Relaxed structures: Pca21 ZrO2(100) on Fm-3m PbTe(100)

4 cells of ZrO2(100) on 5 of PbTe(100), with [001] along [01-3]; the film is strained by +1.6% and +1.2% in the plane and −0.8% along its normal. The learned potential PET-MAD placed the film on the substrate, for up to three pairs of terminations. DFT then relaxed up to 6 Å on each side of the interface, with the rest of the substrate held and the rest of the film rigid, and the same atoms of each slab alone.

The interface (112 O, 35 Pb, 35 Te and 56 Zr atoms), relaxed in r2SCAN+rVV10:
238
Lattice="4.6017 9.2034 0 -9.2034 4.6017 0 0 0 53.76" pbc="T T F"
Te -2.306 2.303 6.956
Te -6.907 6.905 6.956
Te -2.306 6.905 6.956
Te 2.296 6.905 6.956
Te -2.306 11.506 6.956
Pb -0.006 0.011 7.106
Pb -4.607 4.613 7.106
Pb -0.006 4.613 7.106
Pb -4.607 9.214 7.106
Pb -0.006 9.214 7.106
Pb -2.298 2.302 10.078
Pb -6.9 6.903 10.078
Pb -2.298 6.903 10.078
Pb 2.304 6.903 10.078
Pb -2.298 11.505 10.078
Te -4.602 4.597 10.177
Te 0 4.597 10.177
Te -4.602 9.199 10.177
Te 0 9.199 10.177
Te -4.602 13.801 10.177
Pb 0 0 13.47
Te -2.301 2.301 13.47
Pb -4.602 4.602 13.47
Pb 0 4.602 13.47
Te -6.902 6.902 13.47
Te -2.301 6.902 13.47
Te 2.301 6.902 13.47
Pb -4.602 9.203 13.47
Pb 0 9.203 13.47
Te -2.301 11.504 13.47
Te 0 0 16.724
Pb -2.301 2.301 16.724
Te -4.602 4.602 16.724
Te 0 4.602 16.724
Pb -6.902 6.902 16.724
Pb -2.301 6.902 16.724
Pb 2.301 6.902 16.724
Te -4.602 9.203 16.724
Te 0 9.203 16.724
Pb -2.301 11.504 16.724
Pb 0 0 19.978
Te -2.301 2.301 19.978
Pb -4.602 4.602 19.978
Pb 0 4.602 19.978
Te -6.902 6.902 19.978
Te -2.301 6.902 19.978
Te 2.301 6.902 19.978
Pb -4.602 9.203 19.978
Pb 0 9.203 19.978
Te -2.301 11.504 19.978
Pb -2.319 2.308 23.2
Pb -2.294 6.884 23.216
Te -0.019 9.193 23.234
Te -4.582 4.596 23.271
Te -0.033 4.59 23.253
Pb -6.903 6.915 23.301
Pb 2.239 6.916 23.298
Te -4.606 9.199 23.285
Te 4.579 9.202 23.32
Pb -2.299 11.493 23.27
Te -6.833 6.888 26.341
Te -2.318 11.467 26.319
Pb 0.036 0.157 26.401
Te 2.218 6.961 26.409
Pb -4.752 9.354 26.391
Pb -4.573 4.522 26.456
Pb -0.02 4.693 26.544
Pb -0.162 9.198 26.477
Te -2.294 2.266 26.603
Te -2.277 6.818 26.876
O -3.757 4.002 29.036
O -0.917 8.98 29.011
O -0.173 5.019 29.136
O -8.323 6.293 29.089
O -5.625 10.682 29.127
O -4.862 7.334 29.188
O 2.197 9.404 29.216
O -2.477 12.142 29.322
Zr -2.978 2.121 29.634
Zr -0.733 7.073 29.767
Zr -7.665 4.713 30.096
Zr -4.1 5.684 30.094
Zr 2.832 7.741 30.118
Zr 0.369 3.384 30.156
Zr -5.262 9.026 30.16
Zr -1.787 10.471 30.163
O -1.398 2.487 30.731
O 1.053 6.946 30.694
O -3.41 9.436 30.82
O -5.875 5.023 30.923
O -2.31 6.478 30.87
O 0.076 11.041 30.984
O -7.025 8.51 31.097
O -4.638 13.09 31.125
O -1.091 8.626 31.556
O -3.539 4.293 31.68
O -8.205 6.256 31.657
O -5.811 10.795 31.677
O -0.141 4.642 31.915
O -4.709 7.267 31.877
O 2.208 9.172 31.933
O -2.33 11.644 31.966
Zr 1.611 5.661 32.548
Zr -2.862 8.06 32.507
Zr -0.722 1.03 32.566
Zr -5.182 3.462 32.552
Zr -6.512 6.863 32.8
Zr 0.414 9.19 32.831
Zr -4.191 11.474 32.841
Zr -1.914 4.564 32.856
O -1.819 2.531 33.396
O 0.513 7.138 33.402
O -4.013 9.479 33.441
O -6.355 4.869 33.452
O -2.558 6.38 33.78
O -7.175 8.649 33.823
O -0.245 10.985 33.806
O -4.874 13.254 33.847
O 0.863 1.751 34.177
O -3.718 4.055 34.19
O 3.176 6.351 34.179
O -1.404 8.67 34.151
O -0.668 4.812 34.613
O -5.269 7.112 34.613
O 1.633 9.413 34.613
O -2.968 11.714 34.613
Zr -3.058 2.313 35.158
Zr -7.659 4.614 35.158
Zr -0.757 6.914 35.158
Zr -5.358 9.215 35.158
Zr 0.542 3.389 35.473
Zr -4.06 5.689 35.473
Zr 2.843 7.99 35.473
Zr -1.759 10.291 35.473
O -1.193 2.199 36.019
O -5.795 4.499 36.019
O 1.108 6.8 36.019
O -3.494 9.101 36.019
O -2.249 6.204 36.527
O -6.851 8.504 36.527
O 0.052 10.805 36.527
O -4.55 13.106 36.527
O -3.399 3.903 36.72
O -8.001 6.203 36.72
O -1.098 8.504 36.72
O -5.7 10.805 36.72
O -0.042 4.499 37.227
O -4.644 6.8 37.227
O 2.259 9.101 37.227
O -2.343 11.402 37.227
Zr -0.61 1.089 37.772
Zr -5.211 3.389 37.772
Zr 1.691 5.69 37.772
Zr -2.91 7.991 37.772
Zr -1.906 4.613 38.088
Zr -6.508 6.914 38.088
Zr 0.395 9.215 38.088
Zr -4.207 11.516 38.088
O -1.818 2.512 38.634
O -6.42 4.812 38.634
O 0.483 7.113 38.634
O -4.119 9.414 38.634
O 2.023 4.073 39.141
O -2.578 6.374 39.141
O 4.324 8.675 39.141
O -0.277 10.976 39.141
O 0.872 1.774 39.334
O -3.73 4.074 39.334
O 3.173 6.375 39.334
O -1.429 8.676 39.334
O -0.668 4.812 39.842
O -5.269 7.112 39.842
O 1.633 9.413 39.842
O -2.968 11.714 39.842
Zr -3.058 2.313 40.387
Zr -7.659 4.614 40.387
Zr -0.757 6.914 40.387
Zr -5.358 9.215 40.387
Zr 0.542 3.389 40.702
Zr -4.06 5.689 40.702
Zr 2.843 7.99 40.702
Zr -1.759 10.291 40.702
O -1.193 2.199 41.247
O -5.795 4.499 41.247
O 1.108 6.8 41.247
O -3.494 9.101 41.247
O -2.263 6.201 41.693
O -6.864 8.502 41.693
O 0.038 10.803 41.693
O -4.564 13.103 41.693
O -3.416 3.907 42.033
O -8.018 6.208 42.033
O -1.116 8.509 42.033
O -5.717 10.81 42.033
O -0.042 4.568 42.428
O -4.643 6.868 42.428
O 2.259 9.169 42.428
O -2.343 11.47 42.428
Zr -0.636 1.069 43.031
Zr -5.238 3.369 43.031
Zr 1.664 5.67 43.031
Zr -2.937 7.971 43.031
Zr -1.879 4.594 43.305
Zr -6.481 6.895 43.305
Zr 0.422 9.196 43.305
Zr -4.18 11.497 43.305
O -1.631 2.598 43.923
O -6.232 4.899 43.923
O 0.67 7.199 43.923
O -3.931 9.5 43.923
O -2.506 6.325 44.235
O -7.108 8.626 44.235
O -0.205 10.927 44.235
O -4.807 13.228 44.235
O -3.635 4.033 44.799
O -8.237 6.333 44.799
O -1.334 8.634 44.799
O -5.936 10.935 44.799
O -0.416 4.962 45.036
O -5.018 7.263 45.036
O 1.884 9.564 45.036
O -2.717 11.865 45.036
Zr -3.013 2.246 45.732
Zr -7.615 4.547 45.732
Zr -0.712 6.848 45.732
Zr -5.314 9.149 45.732
Zr 0.532 3.421 45.871
Zr -4.07 5.722 45.871
Zr 2.832 8.023 45.871
Zr -1.769 10.324 45.871
O -1.285 2.735 46.63
O -5.887 5.035 46.63
O 1.016 7.336 46.63
O -3.586 9.637 46.63
O -2.418 6.326 46.812
O -7.019 8.627 46.812
O -0.117 10.928 46.812
O -4.718 13.228 46.812

The strained slab of Pca21 ZrO2(100) alone (112 O and 56 Zr atoms), relaxed in r2SCAN+rVV10:
168
Lattice="4.6017 9.2034 0 -9.2034 4.6017 0 0 0 32" pbc="T T F"
O -3.441 3.357 7.147
O -8.085 6.33 7.134
O -1.183 8.63 7.134
O -5.742 10.26 7.147
O -4.608 6.823 7.2
O 2.294 9.124 7.2
O -0.33 5.033 7.285
O -2.63 11.935 7.285
Zr -2.908 1.6 8.087
Zr -7.659 4.62 8.073
Zr -3.937 5.07 8.051
Zr -0.757 6.921 8.073
Zr 2.966 7.372 8.052
Zr -5.209 8.502 8.087
Zr 0.387 3.388 8.159
Zr -1.914 10.29 8.159
O -1.193 2.305 8.828
O -5.774 4.614 8.815
O 1.128 6.915 8.815
O -3.495 9.207 8.828
O -2.378 6.11 9.101
O -7.008 8.417 9.136
O -0.106 10.717 9.136
O -4.679 13.014 9.101
O -3.51 3.873 9.747
O -8.075 6.057 9.705
O -1.173 8.358 9.705
O -5.812 10.777 9.748
O -4.815 7.193 9.921
O 2.088 9.494 9.921
O -0.115 4.592 9.991
O -2.416 11.495 9.991
Zr -0.683 1.054 10.606
Zr -5.285 3.342 10.614
Zr 1.617 5.643 10.614
Zr -2.984 7.957 10.606
Zr -1.939 4.552 10.904
Zr -6.572 6.865 10.899
Zr 0.331 9.166 10.899
Zr -4.24 11.454 10.904
O -1.756 2.534 11.5
O -6.37 4.817 11.479
O 0.532 7.118 11.479
O -4.057 9.436 11.5
O 2.002 4.03 11.906
O -2.61 6.331 11.885
O 4.292 8.632 11.885
O -0.298 10.932 11.906
O 0.857 1.727 12.229
O -3.745 4.021 12.245
O 3.157 6.322 12.245
O -1.444 8.63 12.229
O -0.688 4.785 12.675
O -5.29 7.085 12.675
O 1.613 9.386 12.675
O -2.989 11.687 12.675
Zr -3.078 2.286 13.22
Zr -7.68 4.587 13.22
Zr -0.777 6.887 13.22
Zr -5.379 9.188 13.22
Zr 0.522 3.362 13.535
Zr -4.08 5.662 13.535
Zr 2.822 7.963 13.535
Zr -1.779 10.264 13.535
O -1.213 2.171 14.081
O -5.815 4.472 14.081
O 1.088 6.773 14.081
O -3.514 9.074 14.081
O -2.269 6.176 14.589
O -6.871 8.477 14.589
O 0.031 10.778 14.589
O -4.57 13.079 14.589
O -3.419 3.875 14.781
O -8.021 6.176 14.781
O -1.118 8.477 14.781
O -5.72 10.778 14.781
O -0.062 4.472 15.289
O -4.664 6.773 15.289
O 2.238 9.074 15.289
O -2.363 11.375 15.289
Zr -0.63 1.061 15.834
Zr -5.232 3.362 15.834
Zr 1.671 5.663 15.834
Zr -2.931 7.964 15.834
Zr -1.926 4.586 16.15
Zr -6.528 6.887 16.15
Zr 0.374 9.188 16.15
Zr -4.227 11.489 16.15
O -1.838 2.485 16.695
O -6.44 4.785 16.695
O 0.463 7.086 16.695
O -4.139 9.387 16.695
O 2.003 4.046 17.203
O -2.599 6.347 17.203
O 4.304 8.648 17.203
O -0.298 10.949 17.203
O 0.852 1.746 17.395
O -3.75 4.047 17.395
O 3.153 6.348 17.395
O -1.449 8.649 17.395
O -0.688 4.785 17.904
O -5.29 7.085 17.904
O 1.613 9.386 17.904
O -2.989 11.687 17.904
Zr -3.078 2.286 18.449
Zr -7.68 4.587 18.449
Zr -0.777 6.887 18.449
Zr -5.379 9.188 18.449
Zr 0.522 3.362 18.764
Zr -4.08 5.662 18.764
Zr 2.822 7.963 18.764
Zr -1.779 10.264 18.764
O -1.213 2.171 19.309
O -5.815 4.472 19.309
O 1.088 6.773 19.309
O -3.514 9.074 19.309
O -2.283 6.174 19.755
O -6.885 8.475 19.755
O 0.018 10.775 19.755
O -4.584 13.076 19.755
O -3.437 3.88 20.095
O -8.038 6.181 20.095
O -1.136 8.482 20.095
O -5.738 10.783 20.095
O -0.062 4.54 20.49
O -4.664 6.841 20.49
O 2.239 9.142 20.49
O -2.363 11.443 20.49
Zr -0.657 1.042 21.093
Zr -5.258 3.342 21.093
Zr 1.644 5.643 21.093
Zr -2.958 7.944 21.093
Zr -1.9 4.567 21.366
Zr -6.501 6.868 21.366
Zr 0.401 9.169 21.366
Zr -4.2 11.47 21.366
O -1.651 2.571 21.985
O -6.253 4.871 21.985
O 0.65 7.172 21.985
O -3.952 9.473 21.985
O -2.526 6.298 22.297
O -7.128 8.599 22.297
O -0.225 10.9 22.297
O -4.827 13.201 22.297
O -3.655 4.005 22.861
O -8.257 6.306 22.861
O -1.354 8.607 22.861
O -5.956 10.908 22.861
O -0.437 4.935 23.098
O -5.038 7.236 23.098
O 1.864 9.537 23.098
O -2.738 11.838 23.098
Zr -3.034 2.219 23.794
Zr -7.635 4.52 23.794
Zr -0.733 6.821 23.794
Zr -5.334 9.121 23.794
Zr 0.511 3.394 23.933
Zr -4.09 5.695 23.933
Zr 2.812 7.996 23.933
Zr -1.79 10.296 23.933
O -1.305 2.708 24.692
O -5.907 5.008 24.692
O 0.996 7.309 24.692
O -3.606 9.61 24.692
O -2.438 6.299 24.874
O -7.04 8.6 24.874
O -0.137 10.901 24.874
O -4.739 13.201 24.874
